Relaxed structures from a DFT study of Ge on C's site at the triple Shockley stacking fault (5,3) on (0001) in SiC (P63mc); 4H polytype

They can include metastable forms, forms that only their symmetry keeps from distorting, and reference structures, such as a clean host or a free molecule. Many lattices were held, and may come from another functional. Learned potentials proposed many of the starting structures, and made any amorphous part.

A periodic cell with the fault and a point defect at one site (143 C, 1 Ge and 144 Si atoms), relaxed in r2SCAN:
288
Lattice="9.2277 -5.3276 0 0 10.6552 0 -1.538 -0.8879 30.1988" pbc="T T T"
Si 4.614 -2.663 0.012
Si 7.689 -2.663 0.012
Si -0.001 0 0.012
Si 3.076 0.001 0.012
Si 6.152 0.001 0.012
Si 1.538 2.664 0.012
Si 4.613 2.664 0.012
Si 7.689 2.664 0.012
Si 0 5.328 0.012
Si 3.076 5.328 0.012
Si 6.151 5.328 0.012
Si 1.538 7.992 0.012
C 4.614 -2.663 1.901
C 7.69 -2.663 1.901
C 0 0.001 1.901
C 3.076 0.001 1.901
C 6.152 0.001 1.901
C 1.538 2.664 1.901
C 4.614 2.665 1.901
C 7.69 2.664 1.901
C 0 5.328 1.901
C 3.076 5.328 1.901
C 6.152 5.328 1.901
C 1.538 7.992 1.901
Si 6.152 -3.551 2.523
Si 1.538 -0.887 2.523
Si 4.614 -0.887 2.523
Si 7.69 -0.887 2.523
Si 0 1.776 2.523
Si 3.076 1.776 2.523
Si 6.152 1.776 2.523
Si 1.538 4.44 2.523
Si 4.614 4.441 2.523
Si 7.69 4.44 2.523
Si 0 7.104 2.523
Si 3.076 7.104 2.523
C 6.152 -3.551 4.406
C 1.538 -0.888 4.406
C 4.615 -0.888 4.406
C 7.69 -0.888 4.406
C 0 1.776 4.406
C 3.076 1.776 4.406
C 6.152 1.776 4.406
C 1.539 4.44 4.406
C 4.614 4.44 4.406
C 7.69 4.44 4.406
C 0 7.104 4.406
C 3.076 7.104 4.406
Si 7.69 -4.44 5.036
Si 3.076 -1.775 5.034
Si 6.153 -1.776 5.036
Si 1.538 0.888 5.035
Si 4.615 0.888 5.035
Si 7.691 0.888 5.036
Si 0.001 3.552 5.034
Si 3.076 3.552 5.036
Si 6.152 3.552 5.035
Si 1.538 6.216 5.036
Si 4.614 6.216 5.036
Si 0 8.879 5.036
C 7.689 -4.441 6.925
C 3.076 -1.774 6.922
C 6.154 -1.777 6.925
C 1.538 0.887 6.924
C 4.615 0.887 6.925
C 7.691 0.887 6.926
C 0.003 3.551 6.922
C 3.077 3.552 6.925
C 6.151 3.551 6.922
C 1.539 6.217 6.925
C 4.614 6.217 6.926
C -0.001 8.879 6.925
Si 1.538 -0.889 7.546
Si 4.615 -0.889 7.546
Si 7.694 -0.89 7.546
Si 0 1.775 7.546
Si 3.077 1.776 7.547
Si 6.153 1.775 7.547
Si 1.539 4.44 7.547
Si 4.615 4.44 7.547
Si 7.687 4.437 7.546
Si 3.077 7.107 7.546
Si 6.153 -3.552 7.55
Si 0.001 7.103 7.551
C 6.153 -3.552 9.437
C 1.537 -0.889 9.43
C 4.617 -0.889 9.43
C 7.698 -0.892 9.428
C 0 1.774 9.43
C 3.077 1.775 9.431
C 6.155 1.774 9.43
C 1.54 4.441 9.43
C 4.614 4.441 9.43
C 7.684 4.436 9.428
C 0.001 7.103 9.437
C 3.077 7.111 9.428
Si -0.008 -0.005 10.047
Si 6.162 -0.006 10.047
Si 3.077 5.338 10.047
Si 4.616 -2.662 10.061
Si 7.693 -2.666 10.061
Si 3.077 -0.003 10.052
Si 1.538 2.665 10.052
Si 4.617 2.664 10.053
Si 7.689 2.662 10.062
Si 0.004 5.326 10.061
Si 6.151 5.327 10.062
Si 1.539 7.994 10.061
C -0.016 -0.011 11.923
C 3.078 -0.002 11.937
C 6.172 -0.011 11.923
C 1.538 2.665 11.936
C 4.618 2.664 11.937
C 3.078 5.348 11.923
C 4.617 -2.66 11.95
C 7.695 -2.667 11.95
C 7.689 2.66 11.951
C 0.006 5.326 11.95
C 6.15 5.326 11.951
C 1.538 7.995 11.95
Si 1.514 0.873 12.532
Si 4.642 0.873 12.532
Si 3.078 3.581 12.532
Si 7.688 -4.444 12.575
Si 3.078 -1.774 12.578
Si 6.159 -1.777 12.575
Si 7.695 0.884 12.575
Si 0.004 3.55 12.578
Si 6.152 3.55 12.578
Si 1.542 6.22 12.575
Si 4.614 6.22 12.575
Si -0.003 8.878 12.575
C 1.499 0.864 14.397
C 4.657 0.864 14.397
C 3.078 3.599 14.397
C 7.688 -4.443 14.466
C 3.078 -1.776 14.471
C 6.158 -1.777 14.466
C 7.695 0.884 14.466
C 0.003 3.551 14.471
C 6.153 3.551 14.471
C 1.541 6.22 14.466
C 4.615 6.22 14.466
C -0.003 8.878 14.466
Si 3.078 1.775 14.81
Si 6.154 -3.552 15.095
Si 1.537 -0.895 15.094
Si 4.619 -0.895 15.094
Si 7.691 -0.888 15.102
Si -0.005 1.776 15.094
Si 6.161 1.776 15.094
Si 1.536 4.445 15.094
Si 4.62 4.445 15.094
Si 7.693 4.44 15.102
Si 0.002 7.103 15.095
Si 3.078 7.102 15.102
C 6.153 -3.552 16.983
C 1.502 -0.956 16.992
C 4.652 -0.956 16.993
C 7.684 -0.885 16.995
C -0.075 1.776 16.993
Ge 3.077 1.775 16.972
C 6.23 1.777 16.993
C 7.699 4.443 16.995
C 1.5 4.504 16.993
C 4.655 4.504 16.993
C 0.002 7.103 16.983
C 3.077 7.094 16.995
Si 4.631 -2.704 17.625
Si 7.649 -2.659 17.625
Si 0.003 0 17.636
Si 6.152 0 17.636
Si 7.733 2.669 17.625
Si 3.077 5.325 17.636
Si -0.025 5.36 17.625
Si 6.179 5.36 17.625
Si 1.523 7.951 17.625
Si 3.077 -0.256 17.715
Si 1.318 2.79 17.716
Si 4.836 2.79 17.715
C 4.617 -2.675 19.525
C 7.68 -2.661 19.525
C 0.007 0.003 19.534
C 6.146 0.003 19.534
C 7.701 2.666 19.525
C -0.007 5.334 19.525
C 3.077 5.319 19.534
C 6.161 5.334 19.525
C 1.536 7.98 19.525
C 3.076 -0.05 19.583
C 1.496 2.687 19.583
C 4.657 2.687 19.583
Si 3.076 1.775 20.129
Si 6.152 -3.553 20.159
Si 1.53 -0.907 20.178
Si 4.623 -0.907 20.178
Si 7.686 -0.887 20.154
Si -0.019 1.776 20.178
Si 6.172 1.776 20.178
Si 7.694 4.441 20.154
Si 1.527 4.455 20.178
Si 4.625 4.455 20.178
Si 0.001 7.102 20.159
Si 3.076 7.098 20.154
C 6.151 -3.553 22.046
C 7.691 -0.89 22.043
C 3.076 1.775 22.029
C 7.688 4.438 22.043
C 0 7.102 22.046
C 3.076 7.104 22.043
C 1.53 -0.895 22.057
C 4.621 -0.895 22.057
C -0.009 1.771 22.057
C 6.16 1.771 22.057
C 1.536 4.448 22.057
C 4.615 4.448 22.057
Si 7.685 -4.444 22.676
Si 3.076 -1.778 22.673
Si 6.156 -1.779 22.676
Si 1.537 0.886 22.667
Si 4.614 0.886 22.667
Si 7.694 0.884 22.676
Si -0.001 3.551 22.673
Si 3.076 3.551 22.667
Si 6.152 3.551 22.673
Si 1.538 6.22 22.676
Si 4.613 6.22 22.676
Si -0.005 8.876 22.676
C 7.687 -4.442 24.559
C 3.075 -1.777 24.557
C 6.153 -1.778 24.559
C 1.538 0.887 24.553
C 4.613 0.887 24.553
C 7.691 0.885 24.559
C -0.001 3.551 24.557
C 3.075 3.55 24.553
C 6.151 3.551 24.557
C 1.537 6.217 24.559
C 4.613 6.217 24.559
C -0.003 8.877 24.559
Si 4.614 -2.663 25.188
Si 7.69 -2.666 25.188
Si -0.001 -0.001 25.185
Si 3.075 0 25.184
Si 6.151 -0.001 25.185
Si 1.538 2.663 25.184
Si 4.613 2.663 25.184
Si 7.688 2.662 25.188
Si 0 5.327 25.188
Si 3.075 5.327 25.185
Si 6.15 5.327 25.188
Si 1.537 7.992 25.188
C 4.613 -2.663 27.077
C 7.69 -2.664 27.077
C 0 0 27.075
C 3.075 0 27.074
C 6.151 0 27.075
C 1.537 2.664 27.074
C 4.613 2.664 27.074
C 7.689 2.663 27.077
C 0 5.327 27.077
C 3.075 5.327 27.075
C 6.151 5.327 27.077
C 1.537 7.992 27.077
Si 7.689 -4.44 27.698
Si 3.075 -1.775 27.698
Si 6.151 -1.776 27.698
Si 1.537 0.888 27.697
Si 4.613 0.888 27.697
Si 7.689 0.888 27.698
Si 0 3.551 27.698
Si 3.075 3.552 27.697
Si 6.151 3.551 27.698
Si 1.538 6.216 27.698
Si 4.613 6.216 27.698
Si -0.001 8.88 27.698
C 7.689 -4.439 29.581
C 3.076 -1.775 29.581
C 6.151 -1.775 29.581
C 1.538 0.888 29.581
C 4.613 0.888 29.581
C 7.689 0.888 29.581
C 0 3.552 29.581
C 3.075 3.552 29.58
C 6.151 3.552 29.581
C 1.538 6.216 29.581
C 4.613 6.216 29.581
C -0.001 8.88 29.581

A periodic cell with the fault and a point defect at one site (143 C, 1 Ge and 144 Si atoms), relaxed in r2SCAN:
288
Lattice="9.2277 -5.3276 0 0 10.6552 0 -1.538 -0.8879 30.1988" pbc="T T T"
Si 4.615 -2.664 0.006
Si 7.691 -2.664 0.006
Si 0.001 0 0.007
Si 3.077 0 0.007
Si 6.153 0 0.006
Si 1.539 2.664 0.007
Si 4.615 2.664 0.006
Si 7.691 2.664 0.006
Si 0.001 5.328 0.006
Si 3.077 5.328 0.006
Si 6.153 5.327 0.006
Si 1.539 7.991 0.006
C 4.615 -2.664 1.895
C 7.691 -2.664 1.896
C 0.001 0 1.896
C 3.077 0 1.896
C 6.153 0 1.895
C 1.539 2.664 1.896
C 4.615 2.664 1.896
C 7.691 2.664 1.895
C 0.001 5.328 1.895
C 3.077 5.328 1.895
C 6.153 5.328 1.895
C 1.539 7.991 1.896
Si 6.153 -3.552 2.518
Si 1.539 -0.888 2.518
Si 4.615 -0.888 2.518
Si 7.691 -0.887 2.517
Si 0.001 1.776 2.518
Si 3.077 1.776 2.518
Si 6.153 1.775 2.517
Si 1.539 4.44 2.518
Si 4.615 4.44 2.517
Si 7.69 4.439 2.518
Si 0.001 7.103 2.518
Si 3.077 7.103 2.517
C 6.152 -3.553 4.4
C 1.538 -0.889 4.401
C 4.615 -0.889 4.401
C 7.691 -0.888 4.4
C 0 1.775 4.401
C 3.077 1.776 4.401
C 6.153 1.774 4.4
C 1.538 4.441 4.401
C 4.613 4.44 4.4
C 7.689 4.438 4.401
C -0.001 7.103 4.4
C 3.077 7.103 4.4
Si 7.689 -4.441 5.03
Si 3.077 -1.777 5.03
Si 6.155 -1.778 5.029
Si 1.538 0.887 5.03
Si 4.615 0.887 5.03
Si 7.69 0.887 5.033
Si 6.149 3.55 5.029
Si 0 3.552 5.03
Si 3.076 3.552 5.03
Si 1.538 6.218 5.029
Si 4.614 6.215 5.033
Si -0.001 8.878 5.03
C 7.688 -4.442 6.919
C 3.078 -1.777 6.919
C 6.158 -1.781 6.917
C 1.538 0.887 6.919
C 4.615 0.885 6.919
C 7.689 0.887 6.925
C 6.145 3.547 6.917
C 0 3.553 6.919
C 3.075 3.553 6.919
C 1.538 6.222 6.917
C 4.613 6.215 6.925
C -0.003 8.878 6.919
Si 6.153 -3.554 7.548
Si 1.537 -0.891 7.539
Si 4.622 -0.894 7.534
Si 7.692 -0.89 7.548
Si -0.002 1.776 7.539
Si 3.077 1.776 7.539
Si 6.15 1.774 7.547
Si 1.538 4.449 7.534
Si 4.611 4.438 7.547
Si 7.68 4.434 7.534
Si -0.001 7.105 7.548
Si 3.076 7.105 7.548
C 6.154 -3.556 9.436
C 1.537 -0.891 9.422
C 4.632 -0.899 9.41
C 7.693 -0.89 9.436
C -0.002 1.776 9.422
C 3.077 1.776 9.422
C 6.148 1.772 9.435
C 4.609 4.438 9.436
C 7.671 4.428 9.41
C 1.538 4.46 9.41
C -0.002 7.107 9.436
C 3.077 7.107 9.436
Si -0.026 -0.015 10.019
Si 3.101 -0.015 10.019
Si 1.537 2.692 10.019
Si 4.618 -2.666 10.061
Si 7.691 -2.666 10.063
Si 6.155 -0.004 10.061
Si 4.612 2.662 10.063
Si 7.684 2.662 10.061
Si 0.001 5.332 10.061
Si 3.074 5.332 10.061
Si 6.148 5.323 10.061
Si 1.538 7.993 10.063
C -0.04 -0.024 11.885
C 3.116 -0.024 11.885
C 1.538 2.71 11.885
C 4.618 -2.666 11.952
C 7.69 -2.665 11.955
C 6.155 -0.004 11.952
C 4.613 2.663 11.955
C 7.685 2.661 11.952
C 0.001 5.331 11.952
C 3.075 5.332 11.952
C 6.148 5.324 11.952
C 1.538 7.991 11.955
Si 1.538 0.887 12.305
Si 7.683 -4.439 12.579
Si 3.078 -1.783 12.579
Si 6.151 -1.776 12.586
Si 4.621 0.889 12.579
Si 7.69 0.887 12.582
Si -0.005 3.556 12.58
Si 3.081 3.556 12.579
Si 6.152 3.552 12.586
Si 1.538 6.214 12.586
Si 4.614 6.215 12.583
Si -0.002 8.872 12.579
C 7.613 -4.438 14.479
C 3.112 -1.844 14.478
C 6.145 -1.772 14.478
Ge 1.538 0.887 14.471
C 4.69 0.89 14.478
C 7.69 0.887 14.474
C -0.041 3.616 14.479
C 3.117 3.616 14.478
C 6.159 3.555 14.478
C 1.538 6.207 14.478
C 4.614 6.215 14.474
C -0.036 8.811 14.479
Si 6.111 -3.543 15.108
Si 4.614 -0.888 15.111
Si 7.661 -0.858 15.108
Si 6.193 1.784 15.108
Si 1.538 4.439 15.111
Si 7.69 4.439 15.111
Si 4.642 4.47 15.108
Si -0.013 7.063 15.108
Si 3.089 7.063 15.108
Si 1.538 -1.145 15.2
Si -0.222 1.903 15.201
Si 3.298 1.903 15.2
C 6.143 -3.545 17.003
C 4.612 -0.887 17
C 7.679 -0.884 17.003
C 6.162 1.783 17.003
C 1.539 4.436 17
C 4.625 4.444 17.003
C 7.693 4.441 17
C 0.002 7.091 17.003
C 3.075 7.092 17.003
C 1.539 -0.937 17.065
C -0.041 1.8 17.065
C 3.118 1.8 17.065
Si 4.606 -2.665 17.636
Si -0.003 -0.003 17.64
Si 3.08 -0.003 17.64
Si 6.149 0.008 17.636
Si 1.539 2.668 17.64
Si 7.699 2.663 17.636
Si -0.005 5.32 17.636
Si 3.082 5.32 17.636
Si 6.156 5.335 17.636
Si 7.662 -2.648 17.674
Si 4.643 2.68 17.674
Si 1.538 7.958 17.674
C 4.609 -2.664 19.53
C 0.001 0 19.532
C 3.077 0 19.532
C 6.15 0.004 19.53
C 1.539 2.663 19.532
C 7.696 2.664 19.53
C -0.002 5.322 19.53
C 3.079 5.322 19.53
C 6.156 5.332 19.53
C 7.675 -2.655 19.554
C 4.63 2.673 19.554
C 1.538 7.973 19.554
Si 6.145 -3.55 20.163
Si 1.539 -0.892 20.155
Si 4.613 -0.887 20.155
Si 7.685 -0.883 20.163
Si -0.003 1.778 20.155
Si 3.08 1.778 20.155
Si 6.16 1.778 20.163
Si 1.539 4.437 20.155
Si 4.62 4.445 20.163
Si 7.692 4.44 20.155
Si -0.001 7.096 20.163
Si 3.078 7.096 20.163
C 6.149 -3.553 22.046
C 1.538 -0.889 22.04
C 4.614 -0.888 22.04
C 7.689 -0.885 22.046
C -0.001 1.776 22.04
C 3.077 1.776 22.04
C 6.156 1.775 22.046
C 1.538 4.439 22.04
C 4.615 4.443 22.046
C 7.69 4.439 22.04
C -0.002 7.1 22.046
C 3.078 7.1 22.046
Si 7.69 -4.44 22.666
Si 3.076 -1.777 22.666
Si 6.151 -1.776 22.668
Si 1.538 0.887 22.664
Si 4.615 0.888 22.666
Si 7.69 0.887 22.674
Si 0 3.552 22.666
Si 3.077 3.552 22.666
Si 6.153 3.552 22.668
Si 1.538 6.214 22.668
Si 4.614 6.215 22.674
Si 0 8.878 22.666
C 1.539 0.888 24.549
C 7.69 -4.44 24.55
C 3.077 -1.776 24.55
C 6.152 -1.776 24.552
C 4.615 0.888 24.55
C 7.69 0.888 24.555
C 0.001 3.552 24.55
C 3.077 3.552 24.55
C 6.153 3.552 24.551
C 1.539 6.215 24.552
C 4.614 6.215 24.555
C 0.001 8.879 24.55
Si 4.614 -2.664 25.181
Si 7.691 -2.664 25.18
Si 0.001 0 25.179
Si 3.076 0 25.179
Si 6.152 0 25.181
Si 1.539 2.663 25.179
Si 4.615 2.664 25.18
Si 7.691 2.664 25.181
Si 0.001 5.327 25.181
Si 3.076 5.327 25.181
Si 6.153 5.327 25.181
Si 1.539 7.991 25.18
C 4.615 -2.663 27.071
C 7.691 -2.664 27.069
C 0.001 0 27.069
C 3.077 0 27.069
C 6.152 0 27.071
C 1.539 2.664 27.069
C 4.615 2.664 27.069
C 7.691 2.664 27.07
C 0.001 5.327 27.071
C 3.077 5.327 27.071
C 6.153 5.328 27.071
C 1.539 7.991 27.07
Si 7.691 -4.44 27.692
Si 3.077 -1.776 27.692
Si 6.153 -1.776 27.692
Si 1.539 0.888 27.692
Si 4.614 0.888 27.692
Si 7.691 0.888 27.692
Si 0.001 3.551 27.692
Si 3.077 3.551 27.692
Si 6.153 3.552 27.692
Si 1.539 6.216 27.692
Si 4.615 6.215 27.692
Si 0.001 8.879 27.692
C 7.691 -4.44 29.576
C 3.077 -1.776 29.575
C 6.153 -1.776 29.576
C 1.539 0.888 29.575
C 4.615 0.888 29.576
C 7.691 0.888 29.575
C 0.001 3.551 29.575
C 3.077 3.551 29.576
C 6.153 3.552 29.576
C 1.539 6.216 29.576
C 4.615 6.215 29.575
C 0.001 8.879 29.576

A periodic cell with the fault and a point defect at one site (143 C, 1 Ge and 144 Si atoms), relaxed in r2SCAN:
288
Lattice="9.2277 -5.3276 0 0 10.6552 0 -1.538 -0.8879 30.1988" pbc="T T T"
Si 4.615 -2.665 0.018
Si 7.69 -2.665 0.017
Si 0 -0.001 0.016
Si 3.076 -0.001 0.016
Si 6.152 -0.001 0.018
Si 1.538 2.663 0.016
Si 4.614 2.663 0.017
Si 7.689 2.663 0.018
Si 0 5.328 0.018
Si 3.076 5.327 0.018
Si 6.151 5.326 0.018
Si 1.538 7.991 0.017
C 4.615 -2.664 1.907
C 7.691 -2.664 1.906
C 0.001 0 1.906
C 3.077 -0.001 1.906
C 6.153 -0.001 1.907
C 1.539 2.664 1.906
C 4.615 2.663 1.906
C 7.69 2.663 1.907
C 0.001 5.327 1.907
C 3.077 5.327 1.907
C 6.153 5.327 1.907
C 1.539 7.991 1.906
Si 6.153 -3.552 2.529
Si 1.539 -0.888 2.529
Si 4.615 -0.888 2.529
Si 7.691 -0.888 2.529
Si 0.001 1.775 2.529
Si 3.077 1.775 2.528
Si 6.153 1.775 2.529
Si 1.539 4.439 2.529
Si 4.615 4.439 2.529
Si 7.691 4.439 2.529
Si 0.001 7.103 2.529
Si 3.077 7.103 2.529
C 6.153 -3.552 4.412
C 1.539 -0.889 4.412
C 4.615 -0.888 4.412
C 7.691 -0.889 4.412
C 0.001 1.775 4.412
C 3.077 1.775 4.411
C 6.153 1.775 4.412
C 1.539 4.439 4.412
C 4.615 4.439 4.412
C 7.691 4.439 4.412
C 0.001 7.103 4.412
C 3.077 7.103 4.412
Si 7.691 -4.44 5.041
Si 3.077 -1.777 5.041
Si 6.152 -1.776 5.041
Si 1.539 0.887 5.041
Si 4.615 0.887 5.041
Si 7.69 0.887 5.041
Si 0.001 3.551 5.041
Si 3.077 3.551 5.041
Si 6.153 3.551 5.041
Si 1.539 6.215 5.041
Si 4.615 6.215 5.041
Si 0.001 8.879 5.041
C 7.691 -4.441 6.93
C 3.077 -1.777 6.931
C 6.153 -1.777 6.93
C 1.538 0.887 6.929
C 4.614 0.887 6.93
C 7.69 0.888 6.93
C 0 3.551 6.931
C 3.076 3.551 6.93
C 6.152 3.551 6.931
C 1.539 6.215 6.93
C 4.615 6.214 6.93
C 0.001 8.879 6.93
Si 6.153 -3.553 7.552
Si 1.539 -0.889 7.552
Si 4.615 -0.889 7.553
Si 7.69 -0.888 7.553
Si 0.001 1.775 7.552
Si 3.076 1.775 7.552
Si 6.152 1.775 7.553
Si 1.539 4.44 7.553
Si 4.614 4.439 7.553
Si 7.69 4.439 7.552
Si 0.001 7.103 7.552
Si 3.077 7.102 7.553
C 6.154 -3.553 9.434
C 1.539 -0.889 9.436
C 4.616 -0.889 9.437
C 7.691 -0.887 9.437
C 0.001 1.776 9.436
C 3.075 1.774 9.434
C 6.151 1.775 9.437
C 1.538 4.441 9.437
C 4.613 4.438 9.438
C 7.69 4.439 9.436
C 0.001 7.105 9.434
C 3.078 7.102 9.437
Si 4.618 -2.666 10.06
Si 7.691 -2.663 10.06
Si 0.001 -0.001 10.06
Si 3.078 -0.001 10.06
Si 6.153 0 10.065
Si 1.539 2.664 10.06
Si 4.611 2.661 10.06
Si 7.69 2.663 10.06
Si 0.001 5.331 10.06
Si 3.077 5.327 10.065
Si 6.152 5.326 10.06
Si 1.54 7.991 10.06
C 4.622 -2.668 11.943
C 7.692 -2.662 11.944
C 0.001 0 11.944
C 3.078 -0.002 11.944
C 1.538 2.666 11.944
C 4.608 2.66 11.943
C 7.689 2.664 11.944
C 0.001 5.336 11.943
C 6.152 5.325 11.944
C 1.542 7.991 11.944
C 6.153 0 11.953
C 3.077 5.327 11.953
Si 7.689 -4.439 12.565
Si 3.087 -1.781 12.561
Si 6.156 -1.777 12.576
Si 1.541 0.889 12.565
Si 4.613 0.886 12.576
Si 7.691 0.891 12.576
Si 3.074 3.55 12.576
Si 6.144 3.546 12.561
Si 0.001 3.562 12.561
Si 1.54 6.218 12.576
Si 4.618 6.213 12.576
Si 0.002 8.877 12.565
C 7.69 -4.439 14.448
C 3.096 -1.787 14.438
C 1.541 0.889 14.448
C 6.135 3.541 14.438
C 0.001 3.573 14.438
C 0.002 8.878 14.448
C 6.159 -1.778 14.465
C 4.611 0.884 14.465
C 7.69 0.893 14.465
C 3.072 3.55 14.466
C 1.541 6.221 14.465
C 4.62 6.212 14.466
Si 1.564 -0.902 15.044
Si 0.002 1.804 15.044
Si 7.667 4.425 15.044
Si 6.158 -3.555 15.093
Si 4.62 -0.893 15.088
Si 7.693 -0.882 15.088
Si 3.073 1.773 15.093
Si 6.147 1.774 15.088
Si 1.537 4.446 15.088
Si 4.611 4.435 15.088
Si 0.002 7.108 15.093
Si 3.084 7.102 15.088
C 1.577 -0.911 16.907
C 0.001 1.82 16.907
C 7.652 4.417 16.907
C 6.16 -3.556 16.989
C 4.621 -0.895 16.978
C 7.693 -0.88 16.978
C 3.07 1.771 16.989
C 6.145 1.773 16.978
C 1.537 4.447 16.978
C 4.609 4.433 16.978
C 0.001 7.111 16.989
C 3.085 7.101 16.978
Si 0.001 -0.001 17.336
Si 4.621 -2.668 17.617
Si 7.697 -2.654 17.61
Si 3.082 -0.011 17.61
Si 6.153 -0.001 17.613
Si 1.533 2.673 17.61
Si 4.609 2.66 17.617
Si 7.679 2.663 17.61
Si 0.001 5.334 17.617
Si 3.077 5.327 17.613
Si 6.147 5.317 17.61
Si 1.551 7.991 17.61
C 4.625 -2.671 19.515
C 7.66 -2.594 19.514
Ge 0 -0.001 19.514
C 3.152 -0.011 19.514
C 6.152 -0.001 19.51
C 7.643 2.602 19.514
C 1.568 2.734 19.514
C 4.603 2.656 19.515
C 0 5.339 19.515
C 3.076 5.327 19.51
C 6.076 5.317 19.514
C 1.585 7.929 19.514
Si 6.159 -3.557 20.142
Si 4.657 -0.901 20.144
Si 7.679 -0.846 20.144
Si 6.12 1.744 20.144
Si 3.069 1.771 20.142
Si 4.571 4.426 20.144
Si 1.549 4.482 20.144
Si 0 7.11 20.142
Si 3.108 7.072 20.144
Si 1.76 -1.018 20.242
Si 0 2.031 20.242
Si 7.467 4.31 20.243
C 6.156 -3.556 22.032
C 4.623 -0.897 22.04
C 7.691 -0.877 22.04
C 3.071 1.772 22.032
C 6.14 1.77 22.04
C 4.604 4.43 22.039
C 1.536 4.45 22.04
C -0.001 7.107 22.032
C 3.087 7.097 22.04
C 1.58 -0.914 22.105
C -0.001 1.823 22.105
C 7.647 4.414 22.105
Si 7.685 -4.439 22.674
Si 3.105 -1.794 22.707
Si 6.16 -1.778 22.666
Si 1.542 0.889 22.674
Si 4.608 0.879 22.667
Si 7.685 0.894 22.666
Si 3.067 3.549 22.666
Si 6.122 3.533 22.707
Si 0 3.584 22.707
Si 1.541 6.222 22.666
Si 4.618 6.207 22.666
Si -0.001 8.873 22.674
C 7.688 -4.441 24.56
C 3.091 -1.786 24.58
C 6.155 -1.779 24.554
C 1.538 0.887 24.56
C 4.609 0.884 24.555
C 7.688 0.891 24.554
C 3.071 3.548 24.555
C 6.135 3.541 24.58
C -0.001 3.568 24.58
C 1.538 6.219 24.555
C 4.617 6.211 24.554
C -0.001 8.877 24.56
Si 4.623 -2.671 25.197
Si 7.691 -2.663 25.192
Si -0.001 -0.001 25.188
Si 3.076 -0.004 25.192
Si 6.151 -0.001 25.184
Si 1.535 2.665 25.192
Si 4.603 2.656 25.197
Si 7.686 2.663 25.192
Si -0.001 5.338 25.197
Si 3.075 5.326 25.185
Si 6.15 5.323 25.192
Si 1.541 7.991 25.192
C 4.619 -2.668 27.084
C 7.69 -2.664 27.081
C 0 -0.001 27.078
C 3.076 -0.002 27.081
C 6.152 -0.001 27.077
C 1.537 2.663 27.081
C 4.608 2.66 27.084
C 7.689 2.663 27.081
C 0 5.332 27.084
C 3.076 5.326 27.077
C 6.151 5.325 27.081
C 1.538 7.991 27.081
Si 7.69 -4.441 27.702
Si 3.078 -1.778 27.703
Si 6.153 -1.777 27.704
Si 1.537 0.887 27.702
Si 4.613 0.885 27.704
Si 7.689 0.889 27.704
Si 6.149 3.549 27.703
Si 0 3.553 27.702
Si 3.074 3.55 27.704
Si 1.539 6.216 27.704
Si 4.614 6.213 27.704
Si 0 8.878 27.702
C 7.69 -4.44 29.586
C 3.077 -1.777 29.586
C 6.153 -1.776 29.587
C 1.538 0.887 29.586
C 4.614 0.886 29.587
C 7.689 0.888 29.587
C 0 3.552 29.586
C 3.075 3.551 29.587
C 6.151 3.55 29.586
C 1.539 6.215 29.587
C 4.614 6.214 29.587
C 0 8.879 29.586
